Relaxed structures: amorphous Zr52Ba33Hf15 oxide

A learned potential made each cell by melting and quenching, and DFT then relaxed it at 0 K.

A cell of the glass, with its volume free (Ba12Hf6O62Zr19), relaxed in r2SCAN+rVV10:
99
Lattice="11.447 0 0 0 11.447 0 0 0 11.447" pbc="T T T"
O 1.174 2.378 0.209
O 6.088 8.835 0.358
Hf 0.314 9.431 0.497
Zr 11.085 5.654 0.597
O 9.656 9.909 0.652
O 4.495 11.293 0.777
O 10.134 1.307 0.965
Zr 2.738 6.442 1.141
O 2.314 9.764 1.08
O 10.771 3.859 1.225
O 6.899 5.527 1.17
O 0.831 7.415 1.184
O 4.266 4.967 1.253
Zr 4.456 9.404 1.361
Ba 8.304 3.163 1.786
O 1.926 0.873 1.921
Ba 8.113 7.995 1.984
Ba 4.091 2.268 2.061
O 7.694 0.609 2.214
Hf 0.327 2.293 2.164
O 10.172 6.386 2.235
Zr 9.715 11.14 2.317
O 4.166 7.426 2.41
O 11.299 9.55 2.581
Hf 5.672 5.484 2.806
O 5.626 9.637 2.998
O 1.995 6.117 3.092
O 1.667 3.343 3.208
O 6.112 3.662 3.219
Hf 0.054 7.565 3.305
O 11.095 0.737 3.471
O 10.153 3.05 3.724
O 8.539 10.199 3.701
Zr 6.569 11.228 3.741
O 7.173 6.504 3.785
O 4.878 0.8 3.967
Ba 1.927 11.01 4.04
O 9.837 8.023 4.292
Zr 3.386 7.358 4.378
O 4.783 5.82 4.632
O 1.608 8.462 4.575
Zr 1.568 4.617 4.772
O 0.154 6.222 4.967
Ba 9.304 5.26 5.053
Zr 10.6 1.89 5.308
Zr 6.367 7.167 5.506
Ba 5.503 2.725 5.588
O 4.646 8.356 5.553
Zr 9.254 9.511 5.57
O 6.965 0.18 5.768
O 2.995 3.559 5.809
O 2.489 6.266 5.839
O 9.865 0.036 5.886
O 0.337 3.507 6.005
O 0.987 0.972 6.124
O 7.548 8.651 6.063
O 8.967 2.438 6.503
Hf 0.974 7.632 6.468
O 7.052 5.942 6.814
O 10.705 8.59 6.757
Zr 1.918 2.404 7.163
Zr 8.261 0.6 7.347
O 1.993 9.171 7.369
Ba 4.865 10.301 7.369
Ba 4.118 5.446 7.635
O 10.146 5.624 7.552
O 3.777 1.665 7.725
O 8.863 10.251 7.816
O 5.9 3.524 8.011
Ba 0.069 10.769 8.159
O 1.382 6.828 8.312
O 1.77 4.159 8.403
Ba 8.715 7.756 8.488
O 6.533 0.807 8.631
Ba 8.315 3.978 8.601
O 4.189 7.868 8.557
Zr 0.039 5.369 8.871
O 1.173 1.718 9.094
O 9.418 1.179 9.244
Zr 5.145 2.185 9.172
O 6.564 9.244 9.152
Hf 2.378 8.514 9.277
O 10.878 3.658 9.848
O 6.442 6.157 9.847
O 3.004 10.347 9.79
O 4.087 4.225 9.981
Zr 5.518 7.928 10.05
O 0.55 8.679 10.12
Zr 2.195 3.373 10.252
O 10.243 6.239 10.344
Zr 10.923 1.721 10.473
O 3.592 1.843 10.655
O 6.508 2.989 10.851
Ba 7.433 11.127 10.854
O 0.486 11.245 10.989
Zr 5.712 4.766 11.113
O 3.591 7.708 11.17
O 1.611 5.199 11.28
Zr 2.513 0.202 11.391

A cell of the glass, with its volume free (Ba13Hf5O63Zr20), relaxed in r2SCAN+rVV10:
101
Lattice="11.7123 0 0 0 11.7123 0 0 0 11.7123" pbc="T T T"
O 8.268 9.566 0.053
O 4.768 1.733 0.23
O 2.045 2.149 0.297
Zr 3.403 3.661 0.457
O 2.209 8.256 0.459
O 5.477 4.171 1.051
O 11.708 6.558 1.111
Zr 4.047 8.247 1.227
O 7.265 0.325 1.28
O 8.027 2.848 1.448
O 11.066 2.366 1.483
Zr 9.367 1.232 1.667
Hf 6.133 1.949 1.696
O 10.106 11.052 1.657
O 5.896 9.436 1.873
Ba 0.361 9.31 2.017
Ba 7.867 7.627 2.068
O 4.553 6.68 2.342
O 9.47 5.218 2.374
O 3.364 3.694 2.507
O 3.278 9.556 2.701
Ba 2.371 1.327 2.807
O 4.927 0.644 2.897
Zr 5.149 4.888 3.028
Zr 11.173 6.258 3
Hf 8.248 3.899 3.282
O 6.327 2.979 3.427
O 7.031 5.508 3.398
Hf 5.064 10.451 3.394
O 10.055 7.837 3.475
O 9.322 1.827 3.649
O 1.166 7.403 3.738
O 11.484 4.62 4.14
O 1.208 10.623 4.515
O 1.04 2.178 4.664
O 6.619 10.467 4.655
Zr 2.334 8.7 4.783
O 4.64 4.633 4.955
Ba 2.076 4.693 5.02
Ba 9.141 10.959 5.004
Zr 10.754 2.891 5.063
O 8.999 3.973 5.117
O 4.131 9.803 5.148
O 6.228 7.544 5.372
Ba 8.65 6.661 5.495
O 3.333 7.051 5.541
Ba 5.964 1.731 5.693
Hf 1.142 0.457 5.753
O 10.878 0.865 5.931
O 3.215 0.904 5.966
Zr 5.181 6.023 6.294
Zr 5.845 9.277 6.258
O 6.9 5.04 6.587
O 1.629 8.679 6.673
O 11.294 3.508 6.895
O 8.074 0.571 7.082
O 7.703 9.395 7.133
O 1.135 5.722 7.438
O 5.479 11.079 7.427
Hf 2.582 7.063 7.527
O 3.808 5.403 7.629
O 9.937 6.717 7.592
O 1.392 0.066 7.711
O 4.701 8.03 7.676
Zr 3.528 11.664 7.756
O 6.155 2.652 8.083
Zr 10.975 5.212 8.173
Ba 10.172 1.552 8.369
Zr 7.334 4.291 8.374
Zr 7.441 10.991 8.406
Ba 2.362 3.604 8.765
O 9.265 4.126 8.754
Ba 0.529 9.605 8.814
O 3.806 1.335 9.134
O 3.265 10.13 9.094
O 6.562 5.976 9.157
O 9.319 10.674 9.311
O 2.398 7.564 9.478
Ba 8.617 7.79 9.624
Zr 4.527 8.583 9.675
O 6.429 9.397 9.724
O 0.011 3.074 9.925
Zr 5.598 2.162 9.96
O 11.355 6.056 9.991
O 6.6 0.316 10.167
O 4.4 3.884 10.348
O 7.016 3.601 10.41
Zr 6.013 5.429 11.043
O 0.359 11.564 10.956
O 11.087 8.969 11.097
Zr 1.152 6.753 11.176
O 4.791 7.139 11.183
Ba 2.929 11.526 11.221
O 9.764 1.116 11.274
Zr 10.048 10.634 11.269
Zr 0.079 1.825 11.412
O 2.199 5.097 11.461
O 4.6 9.753 11.486
Ba 9.611 4.474 11.572
O 7.676 6.223 11.687
Zr 6.56 10.498 11.665

A cell of the glass, with its volume free (Ba12Hf6O62Zr19), relaxed in r2SCAN+rVV10:
99
Lattice="11.5677 0 0 0 11.5677 0 0 0 11.5677" pbc="T T T"
O 5.563 9.632 0.006
Ba 9.422 5.185 0.057
O 6.591 6.871 0.104
O 10.838 0.49 0.157
Ba 3.787 7.605 0.276
O 3.726 3.91 0.419
O 5.856 0.578 0.89
O 11.11 3.462 0.954
O 2.915 10.696 1.077
Zr 0.887 11.305 1.224
O 7.987 8.738 1.564
Ba 6.101 3.295 1.837
Ba 1.694 4.749 1.85
Zr 4.753 10.705 1.799
Ba 8.814 11.206 1.879
O 8.484 2.153 2.042
O 8.204 5.78 2.314
O 2.168 7.359 2.275
O 5.003 6.399 2.425
Zr 6.904 7.253 2.376
O 0.467 1.294 2.454
O 0.055 9.883 2.525
Hf 10.265 2.625 2.671
O 5.327 9.076 3.033
Zr 0.755 8.236 3.413
O 4.951 0.18 3.467
O 9.421 3.997 3.779
Zr 3.722 7.156 3.795
O 0.477 3.595 3.906
O 11.26 6.542 3.867
O 2.363 0.33 4.099
O 7.842 7.602 4.168
O 7.689 10.958 4.193
O 10.333 1.392 4.346
O 2.592 5.578 4.341
Zr 9.144 5.817 4.315
O 2.537 8.777 4.31
O 5.117 2.797 4.418
Hf 0.813 1.624 4.461
Zr 5.95 10.282 4.771
Hf 4.071 1.237 5.013
Ba 7.854 2.385 5.241
Zr 0.78 5.093 5.307
O 7.446 5.2 5.267
O 4.912 7.033 5.396
O 0.297 9.003 5.441
O 2.439 2.59 5.475
Ba 9.352 9.731 5.538
Zr 2.047 10.388 5.527
O 4.031 10.506 5.711
O 5.935 0.582 6
O 10.415 5.303 6.027
Hf 6.884 7.009 6.009
O 0.827 0.527 6.243
Ba 4.511 4.469 6.249
O 6.621 9.078 6.244
O 8.817 7.39 6.612
O 1.549 6.519 6.709
O 0.681 3.814 7.026
O 3.529 1.151 7.241
Zr 0.626 8.156 7.398
O 2.035 9.652 7.391
Zr 1.65 2.061 7.506
O 9.125 2.975 7.58
O 6.149 6.11 7.657
Ba 4.47 8.513 7.741
O 6.143 2.865 7.75
Zr 5.437 0.954 7.9
Zr 10.385 4.482 7.936
O 10.433 9.086 8.177
Zr 9.147 7.414 8.55
O 11.069 6.608 8.615
O 5.2 10.682 8.924
O 0.526 1.246 9.008
O 2.759 3.129 8.966
O 8.695 5.368 8.956
O 7.24 0.93 9.143
Zr 7.747 2.955 9.114
Ba 1.931 5.507 9.243
O 7.246 7.897 9.264
O 1.606 8.131 9.309
Ba 9.785 11.436 9.257
O 11.39 4.011 9.663
Zr 6.283 5.987 9.69
O 4.389 6.437 9.725
Ba 2.392 10.83 9.667
O 4.728 1.304 10.092
O 9.322 2.411 10.321
O 6.768 4.147 10.452
Zr 0.038 8.047 10.6
Hf 6.16 11.401 10.601
Hf 3.34 2.507 10.735
O 9.512 7.907 10.684
Zr 11.325 2.301 10.821
O 8.009 10.598 10.893
Zr 7.581 8.639 11.195
O 0.605 9.812 11.285
O 1.783 1.507 11.44
O 0.618 6.5 11.561

A cell of the glass, with its volume free (Ba12Hf5O62Zr20), relaxed in r2SCAN+rVV10:
99
Lattice="11.5285 0 0 0 11.5285 0 0 0 11.5285" pbc="T T T"
O 8.158 10.144 0.225
O 9.794 7.813 0.387
O 5.181 11.061 0.433
Hf 9.82 5.706 0.464
Zr 10.289 10.74 0.569
O 9.042 1.017 0.753
O 2.767 4.104 0.936
O 0.515 9.713 0.869
Zr 7.034 0.176 1.071
Zr 5.136 9.142 1.127
O 6.791 7.71 1.181
O 2.616 1.044 1.356
O 6.711 2.417 1.358
O 11.497 0.659 1.595
Zr 1.407 2.621 1.644
O 11.154 5.53 2.035
O 4.08 7.566 1.961
O 5.896 5.172 2.138
O 8.596 5.334 2.245
O 3.538 10.064 2.175
Zr 1.621 10.829 2.229
O 6.379 10.046 2.516
O 9.77 10.465 2.668
Zr 9.808 1.303 2.796
O 11.227 2.885 2.896
Zr 6.953 3.69 2.958
Zr 7.071 6.774 2.979
Ba 11.037 7.956 2.97
O 7.775 0.614 3.06
Ba 4.31 0.843 3.462
Hf 10.174 4.592 3.542
Ba 3.573 5.067 3.469
O 2.135 2.969 3.638
O 8.79 3.023 3.647
O 1.58 9.258 3.59
Hf 8.026 10.153 3.632
O 8.385 8.183 3.801
Zr 3.569 8.439 3.76
O 1.663 0.401 3.994
O 5.497 3.072 4.192
O 5.589 7.334 4.248
O 7.302 5.303 4.488
O 10.547 0.947 4.609
O 10.284 6.14 4.791
O 2.678 7.121 4.848
Hf 0.729 2.051 4.862
O 4.217 10.03 5.028
O 10.995 3.714 5.506
O 7.658 10.611 5.53
O 4.814 5.156 5.992
Zr 6.393 6.342 5.991
Ba 1.76 10.226 5.982
O 5.564 1.018 6.082
Zr 5.182 3.095 6.233
Zr 5.743 10.521 6.232
Ba 8.796 1.885 6.276
O 3.231 3.076 6.633
O 6.398 8.388 6.581
O 1.033 1.274 6.735
Zr 10.388 5.425 6.733
Ba 9.146 8.645 6.739
O 8.366 6.133 6.943
O 6.821 3.625 7.295
O 9.89 11.201 7.302
Ba 2.711 6.099 7.365
O 11.328 6.958 7.419
Zr 2.129 2.499 8.239
O 3.772 8.283 8.16
O 5.574 10.396 8.194
O 9.554 4.356 8.331
O 6.027 6.255 8.295
O 1.124 10.069 8.441
Zr 5.679 8.287 8.548
Zr 11.36 11.526 8.523
O 0.832 4.204 8.637
Zr 7.599 4.976 8.701
O 3.185 1.09 9.065
O 7.854 8.628 9.118
Ba 7.925 11.206 9.085
O 0.36 1.753 9.269
O 9.123 2.054 9.501
O 3.21 3.869 9.563
Zr 10.761 3.377 9.798
Ba 3.319 10.301 9.818
Ba 0.309 8.01 9.952
O 10.436 10.633 10.113
O 6.693 3.883 10.195
O 8.184 6.143 10.55
O 2.439 6.612 10.477
O 11.26 5.524 10.617
O 6.777 1.007 10.722
Zr 1.796 4.786 10.698
O 5.508 8.479 10.661
Ba 4.406 2.122 11.053
Hf 7.949 2.591 11.054
Zr 7.95 8.133 11.051
Ba 4.995 5.827 11.321
O 0.58 3.153 11.416
O 9.486 3.786 11.512

A cell of the glass, with its volume free (Ba12Hf6O62Zr19), relaxed in r2SCAN+rVV10:
99
Lattice="11.5652 0 0 0 11.5652 0 0 0 11.5652" pbc="T T T"
Zr 5.379 9.073 0.031
Hf 8.432 10.294 0.016
O 9.154 5.052 0.093
O 7.742 2.626 0.456
Zr 4.789 6.017 0.52
Ba 5.468 1.181 0.585
O 1.29 7.365 0.61
O 1.429 0.839 0.66
O 9.356 8.306 0.706
Zr 1.637 5.361 0.985
Hf 11.109 0.334 1.104
O 6.625 10.326 1.147
O 11.465 9.818 1.232
O 5.495 4.129 1.369
Zr 7.541 4.445 1.433
O 7.365 6.522 1.458
O 4.727 7.965 1.578
O 1.393 3.396 1.669
O 9.255 11.029 1.821
O 10.464 2.022 1.91
Ba 2.352 9.704 1.971
O 11.511 5.472 2.109
O 3.447 5.506 2.268
O 3.633 0.476 2.549
Zr 1.918 1.597 2.555
Zr 11.054 3.705 2.914
O 8.912 4.076 3.006
Ba 9.582 6.832 3.011
O 0.627 11.507 3.082
Zr 4.751 4.061 3.341
Ba 8.291 1.361 3.373
O 5.784 2.244 3.423
Zr 10.267 9.99 3.403
Ba 6.283 8.964 3.582
O 3.191 2.794 3.743
O 6.542 5.042 3.667
O 8.645 9.084 3.78
O 0.556 2.33 4.049
O 11.342 8.468 4.285
Hf 4.363 1.148 4.497
Ba 3.188 6.84 4.481
O 10.062 11.557 4.618
O 11.095 4.752 4.764
O 2.326 9.208 4.793
O 5.254 10.999 5.011
Zr 0.388 0.551 5.214
Zr 7.809 4.576 5.161
O 2.539 0.447 5.272
O 4.262 4.668 5.344
O 8.878 6.17 5.576
O 8.785 2.86 5.73
O 4.773 8.385 5.695
Ba 1.732 3.677 5.848
Zr 0.794 8.701 6.088
Zr 3.723 10.006 6.076
O 4.893 2.009 6.241
O 1.194 6.566 6.219
Zr 10.788 5.986 6.303
O 0.235 10.556 6.461
O 11.438 1.842 6.795
O 6.819 4.511 6.838
Hf 4.753 3.791 7.205
O 10.657 7.898 7.214
Zr 9.786 2.77 7.446
O 2.36 9.012 7.519
Ba 6.578 0.356 7.667
O 7.916 9.379 7.684
O 10.736 4.7 7.845
O 2.939 3.845 8.019
Ba 5.831 7.977 8.009
O 4.519 10.346 7.99
O 5.062 5.557 8.35
O 8.935 1.236 8.353
Hf 9.194 8.264 8.534
Ba 11.193 11.369 8.767
O 5.838 2.961 8.865
O 2.14 0.344 9.031
Ba 2.589 6.313 9.014
O 8.003 6.638 9.024
Zr 6.779 4.731 9.07
O 8.619 3.72 9.184
Zr 2.867 10.206 9.3
O 10.75 2.679 9.955
Zr 10.418 4.746 10.046
O 9.774 9.518 9.993
O 1.137 9.316 10.066
Ba 1.966 2.628 10.181
O 10.292 6.927 10.161
Zr 8.735 1.853 10.381
O 7.435 0.234 10.524
O 4.619 7.496 10.532
O 0.709 4.924 10.704
O 7.225 8.699 10.7
O 6.551 5.439 10.973
O 9.941 0.318 11.055
O 4.02 10.421 11.05
O 3.292 5.099 11.217
Hf 8.265 6.929 11.215
Zr 11.365 8.416 11.286

A cell of the glass, with its volume free (Ba13Hf6O63Zr19), relaxed in r2SCAN+rVV10:
101
Lattice="11.6365 0 0 0 11.6365 0 0 0 11.6365" pbc="T T T"
O 6.208 6.706 0.219
O 8.506 5.7 0.263
Zr 6.785 10.735 0.431
O 4.787 10.038 0.483
O 9.455 1.773 0.632
Ba 0.665 2.722 0.786
Ba 11.481 9.56 0.766
O 8.742 10.726 1.125
O 2.579 4.855 1.237
O 0.391 6.945 1.236
Hf 10.309 5.831 1.35
Zr 4.902 8.019 1.452
O 9.371 7.724 1.561
O 6.912 8.835 1.568
O 6.508 0.791 1.669
O 6.154 3.89 1.655
Zr 7.157 5.557 1.841
O 1.013 0.435 1.994
O 3.995 2.502 2.21
Zr 8.694 0.882 2.308
O 3.015 7.425 2.309
Ba 3.454 11.483 2.286
Zr 4.179 4.511 2.426
O 11.57 4.672 2.549
Hf 1.504 5.964 2.607
O 5.438 6.288 2.707
O 8.864 5.293 2.795
Zr 8.564 9.134 2.927
Zr 5.879 2.11 3.284
O 4.532 9.26 3.262
O 10.617 9.6 3.431
O 10.312 1.093 3.583
O 7.845 2.233 3.628
O 1.653 9.784 3.645
Zr 0.243 11.464 3.637
O 8.074 10.984 3.694
O 2.938 5.115 3.954
Hf 2.983 8.351 4.113
O 1.12 7.139 4.224
O 5.159 3.824 4.286
O 4.996 0.814 4.384
Ba 9.961 3.646 4.439
O 7.845 8.202 4.418
O 1.61 0.587 4.868
Hf 0.035 8.707 4.97
Ba 6.115 10.179 5.148
Ba 2.709 2.707 5.186
Zr 4.878 5.391 5.625
O 4.167 7.415 5.614
O 11.469 10.564 5.813
Ba 9.157 0.145 6.027
O 1.928 8.846 6.082
O 0.341 3.759 6.162
O 6.638 5.127 6.277
O 10.785 7.667 6.326
Zr 1.812 11.003 6.505
O 3.846 10.483 6.647
O 9.562 2.509 6.75
Ba 1.282 6.024 6.709
Ba 8.273 7.021 6.794
O 3.669 4.48 6.916
O 6.425 0.243 7.437
O 8.097 9.539 7.365
O 2.657 1.131 7.472
Zr 4.009 8.474 7.501
Ba 7.124 2.937 7.62
Zr 11 3.355 7.877
Hf 4.464 0.327 8.094
O 5.269 7.034 8.184
O 10.029 5.17 8.272
O 1.034 10.807 8.322
Ba 10.674 9.267 8.463
O 4.811 2.255 8.58
O 1.304 4.378 8.706
Zr 3.102 3.477 8.833
O 5.084 9.806 8.771
Zr 7.247 10.555 8.826
O 2.71 8.291 8.914
O 11.533 1.745 9.049
O 9.124 11.415 9.093
O 9.206 2.938 9.525
O 7.853 6.713 9.589
Zr 1.506 0.43 9.828
O 6.879 4.364 9.853
Zr 5.79 6.058 9.897
O 3.63 11.602 9.86
O 4.074 4.822 9.958
Zr 9.033 4.892 10.013
Zr 9.886 1.178 10.309
O 6.689 0.284 10.441
O 2.4 2.272 10.362
Hf 3.642 9.555 10.429
O 7.278 9.367 10.521
O 10.097 8.142 10.617
Ba 1.76 6.249 10.67
O 1.901 10.185 11.019
O 11.525 0.266 11.059
Ba 5.377 2.385 11.188
O 10.771 4.824 11.278
O 3.92 7.724 11.308
Zr 8.31 7.837 11.326
